MnFeCo4Ga2 (R-3m)

This crystal was modelled from MnFeCo4Ga2 (R-3m; itself a constructed crystal) by rearranging the Fe and Ga atoms into a pattern of space group R-3m.

The geometry is from r2SCAN (our DFT code, 500 eV cutoff) under symmetry constraints. Values from PBEsol (our DFT code) and the machine-learned potential MACE-MPA-0 follow a separate relaxation.

Computing times, on virtual CPUs of a shared AMD EPYC server
Method | k-points | One run
r2SCAN (our DFT code) | 8×8×8 | 3.7 min on 2 CPUs
r2SCAN (VASP) | 8×8×8 | not given
PBEsol (our DFT code) | 8×8×8 | 2 min on 2 CPUs
r2SCAN+rVV10 (our DFT code) | 8×8×8 | 1.8 min on 2 CPUs
MACE-MPA-0 | n/a | under 1 s on 1 CPU
PBEsol+DMFT (w2dynamics) | 10×10×10 | not given
One run is the wall time to compute the 16-atom cell from scratch, at fixed geometry with those k-points, plus any analysis of its bands, orbitals and charges, which differs between methods. DMFT's k-points and times are for primitive cells, which can have fewer atoms, and one run covers its bands and all the iterations of its loop.

r2SCAN tends to overstate a metal's moments. The formation energy's elemental references include antiferromagnetic fcc Mn. The spins were started parallel, and another order may lie lower.

Formation energy (eV/atom): r2SCAN gives −0.228, PBEsol gives −0.200, MACE-MPA-0 gives −0.186
Spin moment per atom (μB): r2SCAN gives 1.26, PBEsol gives 1.14
Volume per atom (Å³): r2SCAN gives 11.57, PBEsol gives 11.25, MACE-MPA-0 gives 11.87
Bulk modulus (GPa): MACE-MPA-0 gives 177

It has no band gap in r2SCAN, and the states at the Fermi level are mainly Co d. Dynamical mean-field theory (PBEsol+DMFT in w2dynamics; U = 7.3 eV and J = 0.88 eV on Co d; U = 6.6 eV and J = 0.82 eV on Fe d; U = 6 eV and J = 0.76 eV on Mn d) describes the paramagnet at 600 K. Such results depend on U and J. The paramagnet is a bad metal, in which d electrons of Mn and Fe scatter too strongly to form quasiparticles, so it has no mass enhancement. It has unscreened d moments of up to 3.4 μB.

At 0 K, MACE-MPA-0 finds no imaginary vibration in a supercell of 64 atoms. In r2SCAN another ordering, of space group R-3m, lies 36 meV/atom lower.

{"space_group": "R-3m (No. 166, hexagonal axes)", "abc_angstrom": [4.017, 4.017, 39.733], "angles": [90, 90, 120], "sites": [["Mn", "3a", 0, 0, 0], ["Mn", "3b", 0, 0, 0.5], ["Ga", "6c", 0, 0, 0.2487], ["Co", "6c", 0, 0, 0.0629], ["Co", "6c", 0, 0, 0.4384], ["Co", "6c", 0, 0, 0.3116], ["Co", "6c", 0, 0, 0.1869], ["Fe", "6c", 0, 0, 0.1252], ["Ga", "6c", 0, 0, 0.3732]]}